Relaxed surfaces of GdScO3 (Pnma)

Miller indices refer to the conventional cell with roughly a = 5.7 Å, b = 7.9 Å, c = 5.5 Å. A slab's termination, or an adsorbate's site, needn't be the most stable one. Unless it was free, the lattice is the bulk crystal's, which may come from another functional.

A (100) slab (8 Gd, 24 O and 8 Sc atoms), relaxed in r2SCAN:
40
Lattice="5.4788 0 0 0 7.9434 0 0 0 26.2508" pbc="T T F"
O 3.569 4.115 7.995
O 3.569 7.8 7.995
O 0.627 5.958 8.466
Gd 2.889 1.986 8.643
Sc 5.366 4.095 8.884
Sc 5.366 7.82 8.884
O 5.047 1.986 8.996
Gd 2.751 5.958 9.018
O 1.641 0.512 9.961
O 1.641 3.46 9.961
O 4.488 4.478 10.623
O 4.488 7.437 10.623
Gd 0.19 1.986 11.307
O 2.081 5.958 11.353
Sc 2.749 4.002 11.659
Sc 2.749 7.913 11.659
O 3.43 1.986 11.858
Gd 5.416 5.958 12.116
O 1.107 0.505 12.829
O 1.107 3.467 12.829
O 3.847 4.477 13.421
O 3.847 7.438 13.421
Gd 2.676 1.986 14.135
O 0.691 5.958 14.393
Sc 0.01 0.03 14.592
Sc 0.01 3.942 14.592
O 4.821 1.986 14.898
Gd 2.929 5.958 14.944
O 1.749 0.506 15.627
O 1.749 3.465 15.627
O 4.381 4.484 16.289
O 4.381 7.431 16.289
Gd 0.012 1.986 17.233
O 2.307 5.958 17.255
Sc 2.626 0.123 17.366
Sc 2.626 3.848 17.366
Gd 0.149 5.958 17.608
O 3.366 1.986 17.785
O 0.83 0.144 18.256
O 0.83 3.828 18.256

A (100) slab with OH added as an adsorbate (8 Gd, 1 H, 25 O and 8 Sc atoms, net moment 1 μB), relaxed in r2SCAN with the first 28 atoms held:
42
Lattice="5.4788 0 0 0 7.9434 0 0 0 26.2508" pbc="T T F"
O 3.569 4.115 6.745
O 3.569 7.8 6.745
O 0.627 5.958 7.216
Gd 2.889 1.986 7.393
Sc 5.366 4.095 7.634
Sc 5.366 7.82 7.634
O 5.047 1.986 7.746
Gd 2.751 5.958 7.768
O 1.641 0.512 8.711
O 1.641 3.46 8.711
O 4.488 4.478 9.373
O 4.488 7.437 9.373
Gd 0.19 1.986 10.057
O 2.081 5.958 10.103
Sc 2.749 4.002 10.409
Sc 2.749 7.913 10.409
O 3.43 1.986 10.608
Gd 5.416 5.958 10.866
O 1.107 0.505 11.579
O 1.107 3.467 11.579
O 3.847 4.477 12.171
O 3.847 7.438 12.171
Gd 2.676 1.986 12.885
O 0.691 5.958 13.143
Sc 0.01 0.03 13.342
Sc 0.01 3.942 13.342
O 4.821 1.986 13.648
Gd 2.929 5.958 13.694
O 1.736 0.541 14.396
O 1.725 3.473 14.495
O 4.392 4.534 14.977
O 4.414 7.483 15.064
Gd 0.065 1.849 15.896
O 2.246 5.986 15.898
Sc 2.646 0.099 16.144
Sc 2.903 3.953 16.271
Gd 0.088 5.996 16.408
O 3.44 1.973 16.518
O 0.915 3.72 16.875
O 0.868 0.146 17.049
O 4.002 4.958 17.81
H 4.3 4.45 18.568
